Relaxed point defects in Ca2TiZrO6 (P21/m)

Each is one defect in a periodic cell, named by the atoms that it adds and removes. Nearby atoms may have rearranged, and its site needn't be the most stable one. Unless it was free, the lattice is the bulk crystal's, which may come from another functional.

One O vacancy (Ca16O47Ti8Zr8, net moment 2 μB), relaxed in r2SCAN:
79
Lattice="-0.0173 0 10.9297 -5.6287 -7.8428 5.454 0 -15.6856 0" pbc="T T T"
O -1.59 -8.219 1.611
O -1.59 -3.545 1.611
O -1.626 -16.088 1.672
O -1.626 -11.362 1.672
O -0.172 -13.725 2.235
O -0.129 -5.882 2.262
Ti -0.012 -15.645 2.726
Ti -0.012 -11.804 2.726
Ca -2.482 -13.725 2.825
Ca -2.466 -5.882 2.77
O -1.133 -15.278 4.328
O -1.133 -12.171 4.328
O -1.134 -7.457 4.267
O -1.134 -4.307 4.267
O -2.604 -17.649 4.899
O -2.604 -9.801 4.899
Ca -5.35 -21.568 5.39
Ca -5.388 -13.725 5.393
Zr -2.816 -15.684 5.456
Zr -2.816 -11.766 5.456
Ca -0.239 -9.828 5.48
Zr -2.808 -7.836 5.45
Zr -2.808 -3.928 5.45
Ca -0.239 -1.936 5.48
O -3.02 -13.725 6.024
O -2.97 -5.882 6.035
O -4.485 -19.23 6.607
O -4.513 -16.099 6.596
O -4.513 -11.351 6.596
O -4.485 -8.22 6.607
O -1.624 -16.098 7.134
O -1.624 -11.351 7.134
O -1.56 -8.15 7.14
O -1.56 -3.615 7.14
O -0.195 -13.725 7.676
Ca -3.164 -17.656 8.108
Ca -3.164 -9.794 8.108
Ti -5.621 -15.717 8.16
Ti -0.022 -15.583 8.176
Ti -0.022 -11.867 8.176
Ti -5.621 -11.733 8.16
Ca -2.531 -13.725 8.274
Ca -2.604 -5.882 8.28
O -5.483 -17.62 8.644
O -5.483 -9.829 8.644
O -4.037 -19.998 9.255
O -4.036 -15.296 9.272
O -4.036 -12.154 9.272
O -4.037 -7.452 9.255
O -1.142 -7.354 9.663
O -1.142 -4.41 9.663
O -1.166 -15.232 9.819
O -1.166 -12.218 9.819
O -2.623 -17.639 10.349
O -2.623 -9.811 10.349
Ca -5.356 -13.725 10.555
Ca -5.381 -21.568 10.825
Zr -2.833 -19.603 10.902
Zr -2.83 -15.672 10.942
Zr -2.83 -11.778 10.942
Zr -2.833 -7.847 10.902
Ca -0.293 -9.876 11.138
Ca -0.293 -1.888 11.138
O -3.168 -13.725 11.545
O -3.013 -5.882 11.459
O -4.497 -19.193 12.059
O -4.546 -16.132 12.15
O -4.546 -11.318 12.15
O -4.497 -8.257 12.059
Ca -3.086 -17.732 13.58
Ca -3.086 -9.718 13.58
Ti -5.624 -16.002 13.762
Ti -5.624 -11.448 13.762
O -5.468 -17.693 14.284
O -5.468 -9.757 14.284
O -4.021 -20.023 14.716
O -4.086 -15.249 14.705
O -4.086 -12.201 14.705
O -4.021 -7.426 14.716
